Rb3TlTa2S2Br10 (Pmm2)

Rb3TlTa2S2Br10 was built from Cs2TaSBr5 (I4mm; itself a constructed crystal) by replacing Cs by Tl, then replacing 75% of the Tl by Rb in an ordered pattern.

How was it computed?
The geometry is from r2SCAN (VASP, 450 eV cutoff) under symmetry constraints. Single-point runs followed with the hybrid HSE06 (VASP).

Computing times, on virtual CPUs of a shared AMD EPYC server
Method | k-points | One run
r2SCAN (VASP) | 3×3×2 | not given
r2SCAN (GPAW) | 3×3×2 | 17 min on 8 CPUs
TPSS (VASP) | 3×3×2 | not given
HSE06 (VASP) | 2×2×1 | not given
DD-r2SCANH (VASP) | 2×2×1 | not given
One run is the wall time to compute the 18-atom cell from scratch, at fixed geometry with those k-points, plus any analysis of its bands, orbitals and charges, which differs between methods. One run of DD-r2SCANH (VASP) leaves out the run for its permittivity.

A machine-learned potential finds that this structure, once disturbed, distorts and gains at least 6 meV per atom. Spin-orbit coupling is left out of the properties listed below, though the crystal holds Tl. The formation energy's elemental references include the Br2 molecule and the S8 molecule.

Where are the atoms?
The crystal is orthorhombic (Pmm2). Its primitive cell in extended XYZ format, in Å:
18
Lattice="0 7.3446 0 7.3387 0 0 0 0 -10.7718" pbc="T T T"
S 0 0 -10.581
S 3.669 3.672 -5.149
Br 0 0 -5.583
Br 3.669 3.672 -0.164
Br 1.794 1.804 -8.096
Br 5.473 5.466 -2.655
Br 5.545 1.804 -8.096
Br 1.865 5.466 -2.655
Br 1.865 1.879 -2.655
Br 5.545 5.541 -8.096
Br 1.794 5.541 -8.096
Br 5.473 1.879 -2.655
Tl 0 3.672 -0.029
Rb 3.669 0 -5.397
Rb 3.669 0 -0.002
Rb 0 3.672 -5.399
Ta 0 0 -8.387
Ta 3.669 3.672 -2.953

What is known of its stability?
At 0 K, the machine-learned potential PET-MAD-S 1.6 finds a vibration that is very soft or unstable.

What does the calculation predict?
Property | Method and value
Band gap (eV) | r2SCAN gives 1.98, HSE06 gives 2.71
Formation energy (eV/atom) | r2SCAN gives −1.508
Volume per atom (Å³) | r2SCAN gives 32.26
Harmonic-mean electron mass (m_e) | r2SCAN gives 1.284

In r2SCAN the gap is direct in this ordered cell; the valence edge is mainly Br p; the conduction edge is mainly Ta d. The hybrid DD-r2SCANH in the program VASP disagrees on the band gap, giving 3.60 eV.